Relaxed structures from a DFT study of interstitial Sn inside the layer in free-standing monolayer 1T-SnSe2

They can include metastable forms and reference structures, such as a clean host or a free molecule. Learned potentials proposed many of the starting structures, and made any amorphous part.

A slab (Se72Sn37, charge +2), relaxed in r2SCAN+rVV10:
109
Lattice="22.8928 0 0 -11.4464 19.8258 0 0 0 19" pbc="T T F"
Se 9.539 14.025 7.669
Se 7.378 17.77 7.678
Se 11.701 17.771 7.674
Se 1.921 1.129 7.902
Se 5.742 1.111 7.887
Se 9.541 1.101 7.899
Se 13.339 1.11 7.89
Se 17.159 1.128 7.906
Se -0.009 4.402 7.936
Se 3.82 4.412 7.907
Se 7.634 4.404 7.897
Se 11.448 4.404 7.898
Se 15.26 4.411 7.91
Se 19.088 4.402 7.937
Se -1.906 7.708 7.933
Se 1.908 7.71 7.924
Se 5.72 7.702 7.906
Se 9.54 7.689 7.884
Se 13.36 7.701 7.906
Se 17.173 7.709 7.924
Se -3.814 11.014 7.931
Se 0.002 11.014 7.933
Se 3.814 11.024 7.934
Se 7.614 10.989 7.896
Se 11.466 10.988 7.895
Se 15.267 11.023 7.931
Se -5.728 14.311 7.932
Se -1.906 14.317 7.925
Se 1.916 14.312 7.936
Se -7.599 17.62 7.899
Se -3.805 17.623 7.908
Se -0.005 17.622 7.91
Se 3.787 17.62 7.905
Se 20.985 1.08 7.975
Se 5.74 14.33 7.972
Se 13.339 14.329 7.967
Sn 9.54 16.521 8.147
Sn 3.864 0.027 9.457
Sn 7.646 0.006 9.483
Sn 11.435 0.006 9.486
Sn 15.216 0.027 9.463
Sn 0.053 0.09 9.502
Sn 19.027 0.089 9.506
Sn 1.933 3.344 9.499
Sn 5.737 3.312 9.482
Sn 9.54 3.304 9.48
Sn 13.343 3.312 9.485
Sn 17.148 3.344 9.502
Sn -1.906 3.358 9.541
Sn -3.815 6.623 9.512
Sn 0.002 6.623 9.512
Sn 3.817 6.608 9.496
Sn 7.632 6.593 9.481
Sn 11.449 6.593 9.481
Sn 15.263 6.608 9.497
Sn -5.709 9.904 9.51
Sn -1.906 9.912 9.513
Sn 1.897 9.904 9.511
Sn 5.701 9.872 9.496
Sn 9.54 9.858 9.453
Sn 13.379 9.872 9.494
Sn 7.58 13.127 9.495
Sn 11.5 13.127 9.493
Sn -7.583 13.189 9.535
Sn -3.801 13.21 9.51
Sn -0.012 13.21 9.512
Sn 3.77 13.189 9.54
Sn -9.433 16.521 9.497
Sn -5.675 16.521 9.497
Sn -1.906 16.521 9.499
Sn 1.863 16.521 9.502
Sn 5.621 16.521 9.504
Sn 9.541 16.521 10.858
Se 9.541 12.135 11.022
Se -9.552 18.713 11.027
Se 5.741 18.714 11.033
Se 0.02 2.228 11.099
Se 3.821 2.193 11.062
Se 7.632 2.203 11.061
Se 11.447 2.203 11.063
Se 15.259 2.194 11.065
Se 19.062 2.229 11.102
Se -1.906 5.528 11.109
Se 1.914 5.514 11.088
Se 5.727 5.507 11.068
Se 9.54 5.508 11.06
Se 13.354 5.507 11.07
Se 17.167 5.515 11.089
Se -3.813 8.812 11.096
Se 0 8.812 11.096
Se 3.813 8.804 11.086
Se 7.643 8.813 11.058
Se 11.438 8.814 11.058
Se 15.267 8.805 11.085
Se -5.705 12.105 11.106
Se -1.907 12.114 11.096
Se 1.891 12.104 11.108
Se 5.713 12.086 11.095
Se 13.368 12.088 11.092
Se -7.599 15.421 11.094
Se -3.806 15.419 11.087
Se -0.008 15.419 11.09
Se 3.786 15.42 11.1
Se -5.728 18.73 11.061
Se -1.907 18.725 11.071
Se 1.915 18.731 11.065
Se 7.378 15.27 11.327
Se 11.703 15.271 11.323
Se 9.542 19.018 11.331

A slab (Se72Sn37), relaxed in r2SCAN+rVV10:
109
Lattice="22.8928 0 0 -11.4464 19.8258 0 0 0 19" pbc="T T F"
Se 9.562 14.043 7.621
Se 11.695 17.751 7.642
Se 7.383 17.769 7.707
Se 5.728 1.123 7.879
Se 9.555 1.106 7.894
Se 13.336 1.113 7.895
Se 17.19 1.142 7.925
Se 1.934 1.154 7.899
Se 3.811 4.405 7.908
Se 7.634 4.403 7.89
Se 11.451 4.389 7.894
Se 15.268 4.41 7.92
Se 1.884 7.722 7.936
Se 5.721 7.713 7.905
Se 9.522 7.696 7.876
Se 13.376 7.71 7.903
Se 17.163 7.72 7.939
Se -3.815 11.014 7.95
Se 3.804 11.019 7.945
Se 7.597 10.962 7.89
Se 11.465 10.975 7.877
Se 15.266 11.006 7.932
Se -5.715 14.32 7.934
Se -1.922 14.32 7.937
Se 13.328 14.338 7.938
Se -7.589 17.629 7.884
Se -3.805 17.606 7.904
Se -0.001 17.616 7.918
Se 3.793 17.587 7.925
Se 20.952 1.111 7.984
Se -0.01 4.411 7.951
Se 19.087 4.396 7.959
Se -1.9 7.724 7.954
Se -0.01 10.998 7.951
Se 1.92 14.315 7.954
Se 5.692 14.351 7.975
Sn 9.545 16.516 8.152
Sn 9.531 9.868 9.445
Sn 3.854 0.03 9.452
Sn 7.643 0.007 9.476
Sn 11.441 0.003 9.485
Sn 15.233 0.016 9.476
Sn 0.051 0.09 9.506
Sn 19.037 0.087 9.541
Sn 1.929 3.343 9.505
Sn 5.735 3.314 9.476
Sn 9.541 3.304 9.472
Sn 13.349 3.308 9.485
Sn 17.152 3.339 9.519
Sn -3.817 6.623 9.533
Sn 0 6.624 9.53
Sn 3.815 6.61 9.501
Sn 7.629 6.596 9.474
Sn 11.445 6.596 9.474
Sn 15.26 6.61 9.505
Sn -5.72 9.912 9.522
Sn -1.912 9.915 9.534
Sn 1.895 9.906 9.527
Sn 5.7 9.877 9.499
Sn 13.369 9.88 9.487
Sn 7.579 13.129 9.496
Sn 11.482 13.131 9.46
Sn -7.605 13.202 9.532
Sn -3.812 13.215 9.522
Sn -0.013 13.211 9.529
Sn -9.444 16.533 9.47
Sn -5.685 16.525 9.49
Sn -1.908 16.522 9.503
Sn 1.869 16.519 9.516
Sn 5.628 16.51 9.543
Sn -1.903 3.353 9.56
Sn 3.778 13.189 9.553
Sn 9.528 16.525 10.859
Se 11.433 8.823 11.047
Se 9.577 12.106 11.023
Se -9.514 18.702 11.028
Se 3.825 2.2 11.058
Se 7.637 2.219 11.053
Se 11.443 2.205 11.057
Se 15.256 2.212 11.075
Se 19.059 2.242 11.127
Se 0.033 2.253 11.113
Se -1.893 5.524 11.13
Se 1.909 5.506 11.097
Se 5.744 5.496 11.067
Se 9.527 5.494 11.052
Se 13.359 5.498 11.069
Se 17.147 5.509 11.104
Se -3.821 8.83 11.113
Se -0.004 8.815 11.114
Se 3.818 8.813 11.094
Se 7.638 8.807 11.053
Se 15.253 8.809 11.088
Se -5.706 12.107 11.112
Se -1.926 12.112 11.111
Se 1.902 12.095 11.125
Se 5.692 12.062 11.105
Se 13.33 12.08 11.079
Se -3.816 15.428 11.089
Se -0.012 15.439 11.102
Se 3.77 15.414 11.124
Se -7.607 15.459 11.085
Se -5.737 18.729 11.051
Se -1.897 18.724 11.069
Se 1.895 18.723 11.074
Se 5.749 18.711 11.07
Se 11.694 15.277 11.3
Se 7.378 15.3 11.379
Se 9.522 19.004 11.37

A slab (Se72Sn37, net moment 2 μB), relaxed in r2SCAN+rVV10:
109
Lattice="22.8928 0 0 -11.4464 19.8258 0 0 0 19" pbc="T T F"
Se 16.925 1.242 7.661
Se 21.228 1.243 7.651
Se 7.63 17.341 7.654
Se 1.952 1.09 7.891
Se 5.73 1.093 7.905
Se 9.54 1.093 7.913
Se 13.314 1.09 7.907
Se 0.012 4.448 7.894
Se 3.834 4.415 7.879
Se 7.635 4.411 7.896
Se 11.434 4.413 7.89
Se 15.251 4.447 7.905
Se -1.91 7.71 7.939
Se 1.904 7.717 7.905
Se 5.731 7.707 7.893
Se 9.537 7.706 7.896
Se 13.362 7.714 7.912
Se 17.174 7.708 7.942
Se -3.813 11.024 7.943
Se -0.003 11.018 7.931
Se 3.809 11.017 7.908
Se 7.633 10.996 7.883
Se 11.457 11.014 7.906
Se 15.27 11.016 7.929
Se -5.711 14.312 7.94
Se -1.913 14.314 7.945
Se 1.908 14.323 7.944
Se 5.693 14.288 7.899
Se 9.57 14.287 7.895
Se 13.358 14.32 7.934
Se -7.63 17.619 7.933
Se -3.811 17.616 7.93
Se 0.005 17.62 7.946
Se 19.077 4.401 7.963
Se 3.819 17.626 7.968
Se 11.443 17.625 7.955
Sn 19.078 0 8.147
Sn 0.1 0 9.493
Sn 3.858 -0.001 9.492
Sn 7.633 -0.001 9.5
Sn 11.408 0 9.508
Sn 15.165 0 9.508
Sn 1.947 3.325 9.451
Sn 5.735 3.309 9.477
Sn 9.53 3.309 9.485
Sn 13.319 3.326 9.466
Sn -1.857 3.39 9.497
Sn 17.122 3.389 9.505
Sn 0.022 6.643 9.497
Sn 3.827 6.614 9.476
Sn 7.633 6.608 9.475
Sn 11.439 6.614 9.484
Sn 15.244 6.643 9.505
Sn -3.813 6.651 9.543
Sn -5.722 9.924 9.52
Sn -1.905 9.924 9.519
Sn 1.91 9.912 9.499
Sn 5.725 9.901 9.478
Sn 9.541 9.901 9.479
Sn 13.356 9.913 9.499
Sn -7.619 13.211 9.516
Sn -3.813 13.217 9.524
Sn -0.007 13.211 9.522
Sn 3.797 13.182 9.502
Sn 7.633 13.174 9.456
Sn 11.469 13.182 9.495
Sn 5.675 16.435 9.503
Sn 9.589 16.437 9.497
Sn -9.5 16.5 9.535
Sn -5.711 16.516 9.516
Sn -1.916 16.516 9.523
Sn 1.872 16.5 9.549
Sn 19.081 -0.001 10.854
Se -0.001 2.2 11.033
Se 15.268 2.201 11.046
Se 7.634 15.424 11.038
Se 3.814 2.205 11.054
Se 7.63 2.208 11.07
Se 11.449 2.206 11.067
Se -1.873 5.537 11.1
Se 1.912 5.502 11.055
Se 5.733 5.511 11.054
Se 9.53 5.513 11.059
Se 13.354 5.505 11.066
Se 17.142 5.539 11.105
Se -3.813 8.829 11.116
Se 0.011 8.808 11.09
Se 3.823 8.807 11.067
Se 7.632 8.801 11.056
Se 11.443 8.81 11.07
Se 15.256 8.811 11.093
Se -5.717 12.119 11.103
Se -1.911 12.118 11.105
Se 1.915 12.107 11.092
Se 5.73 12.115 11.059
Se 9.538 12.116 11.057
Se 13.351 12.111 11.088
Se -7.615 15.412 11.11
Se -3.816 15.414 11.104
Se -0.014 15.409 11.12
Se 3.807 15.376 11.106
Se 11.461 15.378 11.096
Se -9.494 18.735 11.094
Se -5.721 18.732 11.087
Se -1.911 18.731 11.095
Se 1.867 18.734 11.109
Se 19.081 2.484 11.345
Se 5.483 18.583 11.349
Se 9.787 18.582 11.342

A slab (Se72Sn37, charge +1, net moment 1 μB), relaxed in r2SCAN+rVV10:
109
Lattice="22.8928 0 0 -11.4464 19.8258 0 0 0 19" pbc="T T F"
Se 9.548 14.029 7.654
Se 7.382 17.765 7.681
Se 11.699 17.757 7.654
Se 1.927 1.141 7.893
Se 5.732 1.113 7.872
Se 9.546 1.1 7.878
Se 13.338 1.108 7.873
Se 17.175 1.134 7.899
Se -0.009 4.41 7.94
Se 3.813 4.41 7.901
Se 7.632 4.404 7.878
Se 11.449 4.398 7.877
Se 15.266 4.413 7.901
Se 19.089 4.403 7.941
Se 1.894 7.718 7.935
Se 5.717 7.709 7.902
Se 9.531 7.694 7.873
Se 13.369 7.709 7.9
Se 17.17 7.718 7.935
Se 3.807 11.019 7.945
Se 7.605 10.976 7.897
Se 11.466 10.983 7.894
Se 15.267 11.015 7.941
Se -5.722 14.312 7.942
Se -1.915 14.313 7.938
Se 1.916 14.308 7.947
Se -7.595 17.619 7.893
Se -3.808 17.608 7.902
Se -0.005 17.612 7.905
Se 3.788 17.598 7.903
Se 20.97 1.098 7.968
Se -1.903 7.719 7.951
Se -3.814 11.013 7.954
Se -0.006 11.005 7.954
Se 5.717 14.332 7.973
Se 13.333 14.329 7.963
Sn 9.544 16.516 8.146
Sn 3.858 0.027 9.449
Sn 7.644 0.005 9.466
Sn 11.438 0.003 9.467
Sn 15.225 0.02 9.452
Sn 0.053 0.089 9.496
Sn 19.033 0.087 9.507
Sn 1.931 3.342 9.495
Sn 5.736 3.311 9.466
Sn 9.54 3.301 9.455
Sn 13.346 3.308 9.465
Sn 17.151 3.34 9.497
Sn -1.904 3.354 9.543
Sn -3.816 6.621 9.525
Sn 0.001 6.622 9.525
Sn 3.816 6.607 9.497
Sn 7.63 6.592 9.467
Sn 11.447 6.592 9.465
Sn 15.262 6.607 9.495
Sn -5.715 9.906 9.527
Sn -1.909 9.912 9.536
Sn 1.896 9.903 9.528
Sn 5.7 9.872 9.5
Sn 9.536 9.86 9.451
Sn 13.374 9.874 9.496
Sn 7.578 13.124 9.5
Sn 11.491 13.127 9.489
Sn -7.594 13.195 9.545
Sn -3.807 13.211 9.528
Sn -0.013 13.209 9.529
Sn -9.439 16.526 9.489
Sn -5.681 16.522 9.497
Sn -1.908 16.52 9.498
Sn 1.866 16.518 9.502
Sn 5.624 16.514 9.513
Sn 3.773 13.187 9.55
Sn 9.533 16.524 10.853
Se 7.638 2.21 11.04
Se 11.445 2.203 11.038
Se 9.535 5.495 11.04
Se 9.554 12.115 11.028
Se -9.533 18.71 11.026
Se 5.745 18.712 11.036
Se 0.026 2.239 11.099
Se 3.825 2.197 11.051
Se 15.256 2.201 11.052
Se 19.058 2.232 11.101
Se -1.9 5.521 11.119
Se 1.914 5.506 11.091
Se 5.738 5.497 11.059
Se 13.354 5.496 11.056
Se 17.154 5.505 11.091
Se -3.818 8.816 11.114
Se -0.001 8.809 11.114
Se 3.818 8.803 11.094
Se 7.641 8.803 11.053
Se 11.435 8.81 11.051
Se 15.258 8.8 11.09
Se -5.707 12.104 11.121
Se -1.915 12.113 11.116
Se 1.897 12.099 11.124
Se 5.704 12.072 11.104
Se 13.349 12.078 11.096
Se -7.603 15.441 11.097
Se -3.81 15.427 11.092
Se -0.009 15.432 11.095
Se 3.779 15.421 11.107
Se -5.73 18.733 11.051
Se -1.9 18.728 11.058
Se 1.906 18.729 11.055
Se 7.378 15.284 11.346
Se 11.695 15.275 11.318
Se 9.53 19.011 11.343

A slab (Se72Sn37, charge +2), relaxed in HSE06:
109
Lattice="22.9362 0 0 -11.4681 19.8634 0 0 0 19" pbc="T T F"
Se 9.556 14.057 7.683
Se 7.398 17.801 7.682
Se 11.718 17.8 7.683
Se 1.921 1.129 7.914
Se 5.751 1.113 7.896
Se 9.557 1.104 7.905
Se 13.363 1.114 7.895
Se 17.191 1.129 7.913
Se 3.824 4.422 7.922
Se 7.645 4.415 7.905
Se 11.468 4.415 7.905
Se 15.29 4.422 7.921
Se 1.908 7.727 7.947
Se 5.728 7.72 7.922
Se 9.557 7.707 7.896
Se 13.386 7.719 7.922
Se 17.206 7.727 7.947
Se 7.628 11.013 7.915
Se 11.487 11.013 7.915
Se -1.912 14.341 7.948
Se -7.616 17.652 7.913
Se -3.815 17.653 7.921
Se -0.008 17.653 7.921
Se 3.794 17.653 7.913
Se 21.026 1.082 7.987
Se -0.01 4.413 7.955
Se 19.125 4.413 7.954
Se -1.911 7.726 7.959
Se -3.822 11.035 7.96
Se 0 11.035 7.96
Se 3.819 11.046 7.956
Se 15.296 11.046 7.956
Se -5.741 14.337 7.956
Se 1.918 14.337 7.956
Se 5.753 14.357 7.989
Se 13.36 14.357 7.989
Sn 9.558 16.552 8.146
Sn 3.87 0.027 9.453
Sn 7.659 0.007 9.477
Sn 11.455 0.007 9.476
Sn 15.244 0.028 9.453
Sn 0.051 0.09 9.501
Sn 19.063 0.088 9.498
Sn 5.746 3.319 9.477
Sn 9.557 3.311 9.471
Sn 13.367 3.319 9.476
Sn 17.18 3.349 9.499
Sn -1.911 3.365 9.544
Sn 1.934 3.35 9.5
Sn -3.824 6.636 9.521
Sn 0.001 6.636 9.522
Sn 3.823 6.621 9.499
Sn 7.645 6.607 9.477
Sn 11.469 6.607 9.477
Sn 15.291 6.621 9.499
Sn -5.722 9.923 9.522
Sn -1.911 9.932 9.527
Sn 1.899 9.924 9.522
Sn 5.712 9.892 9.501
Sn 9.558 9.878 9.454
Sn 13.403 9.892 9.5
Sn -7.599 13.215 9.546
Sn -3.809 13.236 9.523
Sn -0.013 13.236 9.522
Sn 3.775 13.215 9.546
Sn 7.593 13.154 9.501
Sn 11.52 13.154 9.5
Sn -9.452 16.553 9.5
Sn -5.687 16.553 9.5
Sn -1.911 16.553 9.5
Sn 1.866 16.553 9.499
Sn 5.63 16.553 9.498
Sn 9.557 16.551 10.85
Se 3.827 2.197 11.043
Se 7.646 2.207 11.039
Se 11.468 2.208 11.039
Se 15.286 2.197 11.043
Se 9.557 5.517 11.039
Se 7.657 8.83 11.044
Se 11.457 8.829 11.044
Se 9.558 12.162 11.012
Se -9.575 18.749 11.01
Se 5.753 18.748 11.009
Se -5.74 18.769 11.043
Se 1.918 18.769 11.043
Se 0.017 2.231 11.085
Se 19.096 2.229 11.083
Se -1.911 5.536 11.102
Se 1.918 5.523 11.077
Se 5.738 5.516 11.052
Se 13.376 5.515 11.051
Se 17.196 5.522 11.077
Se -3.823 8.828 11.094
Se 0 8.828 11.094
Se 3.822 8.82 11.078
Se 15.293 8.819 11.078
Se -5.717 12.129 11.104
Se -1.911 12.139 11.094
Se 1.895 12.129 11.104
Se 5.723 12.112 11.087
Se 13.391 12.112 11.086
Se -7.616 15.453 11.086
Se -3.814 15.452 11.078
Se -0.007 15.453 11.078
Se 3.795 15.454 11.085
Se -1.911 18.764 11.051
Se 7.395 15.306 11.318
Se 11.719 15.305 11.317
Se 9.558 19.047 11.314

A slab (Se72Sn37), relaxed in HSE06:
109
Lattice="22.9362 0 0 -11.4681 19.8634 0 0 0 19" pbc="T T F"
Se 9.586 14.072 7.632
Se 7.409 17.799 7.713
Se 11.719 17.778 7.656
Se 5.737 1.124 7.904
Se 9.571 1.107 7.91
Se 13.36 1.115 7.9
Se 17.232 1.142 7.933
Se 1.944 1.158 7.925
Se 3.819 4.41 7.929
Se 7.647 4.41 7.907
Se 11.473 4.397 7.906
Se 15.3 4.419 7.928
Se 1.887 7.734 7.948
Se 5.733 7.723 7.918
Se 9.541 7.707 7.888
Se 13.402 7.726 7.917
Se 7.613 10.974 7.896
Se 11.487 10.998 7.893
Se -1.929 14.347 7.95
Se -3.816 17.639 7.926
Se -0.003 17.649 7.925
Se 3.802 17.617 7.923
Se -7.605 17.664 7.913
Se 20.993 1.115 8.003
Se -0.007 4.418 7.97
Se 19.128 4.403 7.972
Se -1.901 7.739 7.967
Se 17.196 7.737 7.953
Se -3.824 11.036 7.966
Se -0.011 11.017 7.96
Se 3.811 11.037 7.951
Se 15.295 11.03 7.953
Se -5.728 14.35 7.958
Se 1.924 14.341 7.958
Se 5.703 14.374 7.978
Se 13.349 14.37 7.964
Sn 9.572 16.545 8.151
Sn 9.55 9.884 9.441
Sn 3.863 0.031 9.466
Sn 7.659 0.007 9.484
Sn 11.465 0.002 9.479
Sn 15.265 0.015 9.462
Sn 0.056 0.097 9.522
Sn 19.079 0.086 9.542
Sn 5.748 3.32 9.485
Sn 9.561 3.309 9.472
Sn 13.376 3.312 9.479
Sn 17.188 3.343 9.513
Sn 1.935 3.351 9.515
Sn -3.823 6.636 9.531
Sn 0.002 6.637 9.53
Sn 3.823 6.621 9.502
Sn 7.644 6.606 9.475
Sn 11.469 6.608 9.473
Sn 15.291 6.621 9.501
Sn -5.731 9.93 9.525
Sn -1.915 9.934 9.532
Sn 1.899 9.923 9.52
Sn 5.711 9.892 9.492
Sn 13.395 9.899 9.491
Sn 7.591 13.146 9.488
Sn -7.619 13.228 9.545
Sn -3.819 13.24 9.526
Sn -0.012 13.235 9.521
Sn 3.784 13.212 9.542
Sn 11.503 13.156 9.464
Sn 1.875 16.549 9.503
Sn 5.64 16.54 9.526
Sn -9.462 16.566 9.484
Sn -5.696 16.557 9.503
Sn -1.911 16.553 9.503
Sn -1.904 3.36 9.564
Sn 9.544 16.558 10.852
Se 7.658 2.225 11.045
Se 11.471 2.207 11.039
Se 9.547 5.503 11.038
Se 7.653 8.824 11.036
Se 11.454 8.839 11.032
Se 9.594 12.126 11.005
Se -9.526 18.734 11.029
Se 5.764 18.739 11.044
Se -5.745 18.765 11.049
Se 1.905 18.756 11.049
Se 3.835 2.206 11.056
Se 15.288 2.213 11.052
Se 19.095 2.244 11.112
Se 0.033 2.267 11.111
Se -1.895 5.536 11.117
Se 1.913 5.519 11.088
Se 5.759 5.508 11.057
Se 13.387 5.505 11.051
Se 17.18 5.517 11.086
Se -3.827 8.845 11.099
Se -0.002 8.833 11.098
Se 3.827 8.832 11.077
Se 15.283 8.823 11.075
Se -5.713 12.127 11.105
Se -1.925 12.135 11.096
Se 1.908 12.118 11.102
Se 5.701 12.083 11.084
Se 13.35 12.1 11.073
Se 3.782 15.442 11.096
Se -7.623 15.49 11.085
Se -3.818 15.456 11.08
Se -0.006 15.467 11.08
Se -1.893 18.759 11.055
Se 11.705 15.308 11.296
Se 7.395 15.332 11.356
Se 9.531 19.033 11.368

A slab (Se72Sn37, net moment 2 μB), relaxed in HSE06:
109
Lattice="22.9362 0 0 -11.4681 19.8634 0 0 0 19" pbc="T T F"
Se 16.964 1.242 7.664
Se 21.266 1.242 7.667
Se 7.647 17.381 7.664
Se 1.954 1.092 7.914
Se 5.736 1.095 7.924
Se 9.554 1.094 7.921
Se 13.337 1.092 7.909
Se 3.838 4.423 7.898
Se 7.645 4.419 7.907
Se 11.453 4.423 7.894
Se 0.012 4.457 7.913
Se 15.281 4.457 7.909
Se 1.905 7.73 7.923
Se 5.738 7.722 7.907
Se 9.552 7.722 7.906
Se 13.387 7.731 7.921
Se -0.006 11.038 7.946
Se 3.814 11.037 7.921
Se 7.646 11.017 7.895
Se 11.478 11.038 7.922
Se 15.298 11.039 7.947
Se 5.703 14.315 7.909
Se 9.589 14.315 7.911
Se -3.823 17.649 7.947
Se 19.115 4.409 7.978
Se -1.915 7.724 7.958
Se 17.207 7.724 7.957
Se -3.822 11.046 7.961
Se -5.725 14.341 7.961
Se -1.921 14.34 7.96
Se 1.91 14.349 7.954
Se 13.382 14.35 7.958
Se -7.648 17.653 7.959
Se 0.002 17.653 7.954
Se 3.828 17.66 7.974
Se 11.464 17.66 7.979
Sn 19.115 0 8.149
Sn 0.1 0 9.503
Sn 3.863 0 9.502
Sn 7.646 0 9.5
Sn 11.429 0 9.498
Sn 15.192 0 9.497
Sn 1.949 3.332 9.457
Sn 5.744 3.316 9.48
Sn 9.547 3.316 9.477
Sn 13.343 3.332 9.452
Sn -1.861 3.397 9.502
Sn 17.153 3.397 9.499
Sn 3.833 6.627 9.48
Sn 7.646 6.621 9.472
Sn 11.459 6.627 9.477
Sn -3.822 6.664 9.547
Sn 0.02 6.656 9.502
Sn 15.271 6.656 9.499
Sn -5.734 9.943 9.522
Sn -1.91 9.943 9.523
Sn 1.912 9.932 9.5
Sn 5.734 9.921 9.478
Sn 9.558 9.92 9.478
Sn 13.38 9.932 9.5
Sn -7.636 13.236 9.523
Sn -3.822 13.242 9.528
Sn -0.009 13.236 9.521
Sn 3.803 13.208 9.498
Sn 7.646 13.2 9.453
Sn 11.489 13.207 9.501
Sn -9.52 16.532 9.548
Sn -5.724 16.548 9.523
Sn -1.921 16.548 9.521
Sn 1.875 16.531 9.543
Sn 5.685 16.467 9.497
Sn 9.607 16.466 9.5
Sn 19.113 0 10.849
Se -0.005 2.204 11.026
Se 3.821 2.211 11.046
Se 11.472 2.21 11.042
Se 15.296 2.204 11.021
Se 1.914 5.514 11.046
Se 5.744 5.523 11.041
Se 9.548 5.523 11.039
Se 13.378 5.513 11.042
Se 7.646 8.818 11.039
Se 5.739 12.14 11.042
Se 9.552 12.139 11.043
Se 7.645 15.455 11.022
Se 7.647 2.215 11.054
Se -1.88 5.548 11.091
Se 17.17 5.548 11.089
Se -3.822 8.846 11.105
Se 0.01 8.826 11.079
Se 3.83 8.825 11.054
Se 11.462 8.824 11.053
Se 15.282 8.825 11.078
Se -5.729 12.141 11.094
Se -1.915 12.142 11.093
Se 1.919 12.133 11.077
Se 13.373 12.132 11.079
Se -7.63 15.44 11.106
Se -3.822 15.444 11.093
Se -0.014 15.441 11.102
Se 3.812 15.407 11.086
Se 11.479 15.406 11.09
Se -9.514 18.772 11.092
Se -5.731 18.769 11.079
Se -1.912 18.769 11.077
Se 1.87 18.772 11.086
Se 19.113 2.483 11.334
Se 5.495 18.622 11.332
Se 9.795 18.622 11.336

A slab (Se72Sn37, charge -1, net moment 1 μB), relaxed in r2SCAN+rVV10:
109
Lattice="22.8928 0 0 -11.4464 19.8258 0 0 0 19" pbc="T T F"
Se 9.542 14.049 7.629
Se 11.695 17.755 7.638
Se 7.391 17.765 7.669
Se 5.73 1.114 7.88
Se 9.546 1.104 7.885
Se 13.338 1.108 7.877
Se 1.927 1.156 7.904
Se 17.177 1.15 7.905
Se 3.802 4.406 7.909
Se 7.633 4.398 7.876
Se 11.445 4.39 7.871
Se 15.277 4.41 7.9
Se 1.887 7.72 7.943
Se 5.71 7.718 7.896
Se 9.527 7.696 7.853
Se 13.375 7.719 7.885
Se 17.176 7.721 7.932
Se 3.805 11.014 7.947
Se 7.586 10.971 7.879
Se 11.478 10.982 7.871
Se 15.268 11.014 7.932
Se -5.714 14.322 7.946
Se -1.914 14.313 7.948
Se 13.345 14.33 7.942
Se -7.581 17.617 7.898
Se -3.811 17.603 7.913
Se 0.001 17.607 7.915
Se 3.776 17.591 7.906
Se 20.968 1.114 7.97
Se -0.004 4.41 7.957
Se 19.086 4.403 7.953
Se -1.9 7.73 7.963
Se -3.802 11.012 7.96
Se -0.015 11.001 7.965
Se 1.912 14.316 7.955
Se 5.703 14.328 7.959
Sn 9.547 16.524 8.146
Sn 11.447 6.598 9.449
Sn 9.535 9.872 9.428
Sn 3.85 0.024 9.461
Sn 7.641 0.006 9.477
Sn 11.442 0.004 9.475
Sn 15.235 0.016 9.46
Sn 0.05 0.087 9.51
Sn 19.034 0.086 9.518
Sn 1.928 3.339 9.511
Sn 5.733 3.31 9.473
Sn 9.54 3.304 9.453
Sn 13.349 3.308 9.463
Sn 17.153 3.338 9.504
Sn -3.816 6.62 9.534
Sn 0 6.619 9.54
Sn 3.814 6.607 9.502
Sn 7.63 6.596 9.456
Sn 15.262 6.61 9.487
Sn -5.718 9.911 9.525
Sn -1.91 9.914 9.549
Sn 1.896 9.906 9.536
Sn 5.702 9.876 9.49
Sn 13.371 9.881 9.477
Sn 7.579 13.129 9.489
Sn 11.489 13.134 9.475
Sn -7.603 13.202 9.54
Sn -3.81 13.215 9.537
Sn -0.01 13.212 9.542
Sn -9.443 16.529 9.489
Sn -5.685 16.524 9.505
Sn -1.907 16.522 9.512
Sn 1.872 16.52 9.512
Sn 5.631 16.517 9.514
Sn -1.905 3.345 9.56
Sn 3.781 13.194 9.552
Sn 9.537 16.524 10.853
Se 7.649 2.222 11.046
Se 11.438 2.214 11.04
Se 9.535 5.492 11.03
Se 13.35 5.501 11.049
Se 7.637 8.808 11.037
Se 11.44 8.817 11.03
Se 9.552 12.102 11.023
Se -9.519 18.713 11.048
Se 0.037 2.247 11.118
Se 3.824 2.204 11.063
Se 15.257 2.212 11.057
Se 19.043 2.24 11.116
Se -1.902 5.522 11.136
Se 1.917 5.501 11.104
Se 5.746 5.501 11.06
Se 17.146 5.503 11.094
Se -3.819 8.823 11.12
Se -0.005 8.815 11.126
Se 3.831 8.81 11.095
Se 15.243 8.806 11.08
Se -5.711 12.105 11.123
Se -1.918 12.108 11.127
Se 1.904 12.101 11.134
Se 5.708 12.056 11.1
Se 13.344 12.063 11.086
Se -7.593 15.448 11.1
Se -3.816 15.434 11.102
Se 0 15.441 11.107
Se 3.772 15.428 11.113
Se -5.727 18.728 11.061
Se -1.898 18.733 11.071
Se 1.904 18.726 11.063
Se 5.735 18.717 11.056
Se 11.689 15.28 11.333
Se 7.391 15.284 11.355
Se 9.524 18.999 11.371
